Relaxed structures from a DFT study of these cases:
- an inhibitor layer of pyridine (bound by pyridine → pyridine*) on amorphous Ta2O5 with 4.7 OH per nm²
- a full inhibitor layer of pyridine (bound by pyridine → pyridine*) on amorphous Ta2O5 with 4.7 OH per nm²

They can include metastable forms and reference structures, such as a clean host or a free molecule. Learned potentials proposed many of the starting structures, and made any amorphous part.

A slab (H12O66Ta24), relaxed in r2SCAN+rVV10 with the first 49 atoms held:
102
Lattice="11.1278 0 0 -0.443 11.4116 0 0 0 30" pbc="T T F"
H 3.724 9.519 6
H 2.882 7.387 6.176
O 2.842 9.295 6.318
O 2.924 6.495 6.567
H 0.595 9.244 6.573
H 1.854 0.684 7.546
O 0.745 9.534 7.479
H 6.773 5.905 7.679
O 9.882 7.999 7.74
O 7.698 6.181 7.752
O 4.599 10.291 7.785
O 2.536 0.328 8.125
O 4.84 5.154 8.054
Ta 2.679 9.712 8.248
Ta 3.183 6.081 8.387
O 7.596 0.341 8.471
O 9.711 10.951 8.577
H 5.228 4.593 8.747
O 1.61 5.16 8.701
O 10.525 2.332 8.774
O 10.202 5.142 8.752
Ta 9.133 6.652 8.841
O 3.209 7.957 8.753
Ta 5.841 0.005 9.033
O 1.934 2.64 8.963
Ta 10.502 9.309 9.037
O 4.866 1.625 9.154
Ta 9.224 1.087 9.33
Ta 0.371 3.85 9.551
O 7.918 2.576 9.663
O 1.227 9.525 9.707
Ta 3.028 1.444 9.814
O 8.508 8.423 9.819
O 3.427 10.754 9.916
O -0.254 7.551 10.129
O 3.652 5.793 10.381
O 8.093 5.995 10.474
O 5.946 4.169 10.618
O 5.814 10.594 10.649
Ta 7.89 4.029 10.814
O 9.86 3.814 10.904
O 9.649 0.663 11.041
O 5.704 8.032 10.97
O 10.435 9.963 11.014
O 1.763 1.004 11.234
O 3.557 2.826 11.165
O 1.224 3.877 11.188
Ta 7.494 7.897 11.373
O 2.809 8.551 11.393
Ta 0.81 8.423 11.548
Ta 4.325 4.611 11.551
Ta 4.376 9.519 11.611
Ta -0.208 11.403 12.216
O 1.225 6.758 12.409
O 7.701 9.401 12.475
O 3.766 11.205 12.51
O -0.045 2.029 12.558
O 8.005 3.505 12.584
Ta 1.95 2.717 12.715
O 10.209 8.093 12.72
O 0.993 9.984 12.721
O 2.916 4.602 12.947
O 5.37 5.523 12.881
Ta 10.036 3.586 12.976
O 9.956 5.425 12.991
O 7.701 6.821 12.999
O 4.843 9.018 13.352
O 3.561 2.286 13.675
O 9.696 11.105 13.69
O 1.618 0.873 13.77
O 0.786 3.921 13.845
Ta 1.742 5.832 14.025
Ta 3.463 0.368 14.081
Ta 9.652 7.009 14.083
O 3.035 7.183 14.247
Ta 8.203 10.144 14.173
O 6.682 11.282 14.249
Ta 6.488 5.956 14.32
O 9.379 3.153 14.744
O 0.144 6.639 14.925
O 8.673 8.482 14.972
O 2.885 10.058 14.978
Ta 4.014 8.535 15.133
O 6.275 4.284 15.25
O 8.328 5.674 15.165
O 5.663 7.257 15.243
O 4.803 0.805 15.462
O 2.378 5.252 15.801
Ta 7.997 3.75 15.863
Ta 6.505 0.317 16.05
O 5.343 9.75 16.225
O 8.016 10.759 16.16
O 7.333 2.024 16.281
H 2.01 4.488 16.251
H 3.079 6.913 16.831
O 3.419 7.824 16.8
H 8.315 10.221 16.896
H 5.48 9.417 17.121
O 8.555 4.223 17.606
H 8.839 5.1 17.875
O 6.441 0.064 17.978
H 6.873 0.69 18.564

A slab (C5H17NO66Ta24), relaxed in r2SCAN+rVV10 with the first 49 atoms held:
113
Lattice="11.1278 0 0 -0.443 11.4116 0 0 0 30" pbc="T T F"
H 3.724 9.519 6
H 2.882 7.387 6.176
O 2.842 9.295 6.318
O 2.924 6.495 6.567
H 0.595 9.244 6.573
H 1.854 0.684 7.546
O 0.745 9.534 7.479
H 6.773 5.905 7.679
O 9.882 7.999 7.74
O 7.698 6.181 7.752
O 4.599 10.291 7.785
O 2.536 0.328 8.125
O 4.84 5.154 8.054
Ta 2.679 9.712 8.248
Ta 3.183 6.081 8.387
O 7.596 0.341 8.471
O 9.711 10.951 8.577
H 5.228 4.593 8.747
O 1.61 5.16 8.701
O 10.525 2.332 8.774
O 10.202 5.142 8.752
Ta 9.133 6.652 8.841
O 3.209 7.957 8.753
Ta 5.841 0.005 9.033
O 1.934 2.64 8.963
Ta 10.502 9.309 9.037
O 4.866 1.625 9.154
Ta 9.224 1.087 9.33
Ta 0.371 3.85 9.551
O 7.918 2.576 9.663
O 1.227 9.525 9.707
Ta 3.028 1.444 9.814
O 8.508 8.423 9.819
O 3.427 10.754 9.916
O -0.254 7.551 10.129
O 3.652 5.793 10.381
O 8.093 5.995 10.474
O 5.946 4.169 10.618
O 5.814 10.594 10.649
Ta 7.89 4.029 10.814
O 9.86 3.814 10.904
O 9.649 0.663 11.041
O 5.704 8.032 10.97
O 10.435 9.963 11.014
O 1.763 1.004 11.234
O 3.557 2.826 11.165
O 1.224 3.877 11.188
Ta 7.494 7.897 11.373
O 2.809 8.551 11.393
Ta 4.315 4.606 11.552
Ta 0.822 8.405 11.567
Ta 4.335 9.574 11.6
Ta -0.195 11.387 12.216
O 1.34 6.793 12.508
O 7.689 9.398 12.501
O -0.055 2.019 12.566
O 8.003 3.533 12.592
O 3.756 11.155 12.624
Ta 1.936 2.723 12.707
O 1.013 9.958 12.711
O 10.26 8.061 12.754
O 2.898 4.651 12.914
O 5.398 5.445 12.91
Ta 10.034 3.588 12.969
O 9.955 5.426 13.005
O 7.71 6.829 13.04
O 4.825 8.894 13.294
O 1.673 0.863 13.67
O 9.776 10.988 13.694
O 3.546 2.38 13.758
O 0.771 3.924 13.814
Ta 1.767 5.83 14.131
Ta 9.663 7.008 14.122
O 7.525 0.293 14.197
Ta 3.508 0.481 14.226
Ta 8.189 10.163 14.188
Ta 6.532 5.856 14.331
O 2.885 7.323 14.673
O 9.394 3.12 14.756
O 0.147 6.526 15.002
O 8.755 8.491 15.028
Ta 4.184 8.583 15.083
O 3.131 10.133 15.098
O 8.371 5.666 15.206
O 5.12 0.908 15.297
O 6.385 4.188 15.291
O 5.62 7.066 15.304
O 6.185 9.67 15.355
H 3.148 4.077 15.46
O 2.637 4.884 15.584
H 0.677 0.157 15.677
Ta 6.769 0.418 15.993
Ta 8.126 3.755 15.952
H 6.496 9.13 16.094
N 2.417 1.132 16.227
O 8.302 10.923 16.192
C 1.119 0.832 16.399
O 7.485 2.078 16.6
H 4.043 2.187 16.919
H 8.515 10.3 16.893
C 2.996 1.974 17.094
O 4.317 8.632 17.065
C 0.356 1.384 17.412
H 10.434 1.127 17.48
H 4.611 7.825 17.495
O 8.826 4.341 17.62
O 5.739 11.029 17.615
H 9.251 5.196 17.729
H 5.199 10.218 17.676
C 2.299 2.568 18.133
C 0.952 2.279 18.29
H 2.809 3.265 18.784
H 0.371 2.748 19.074
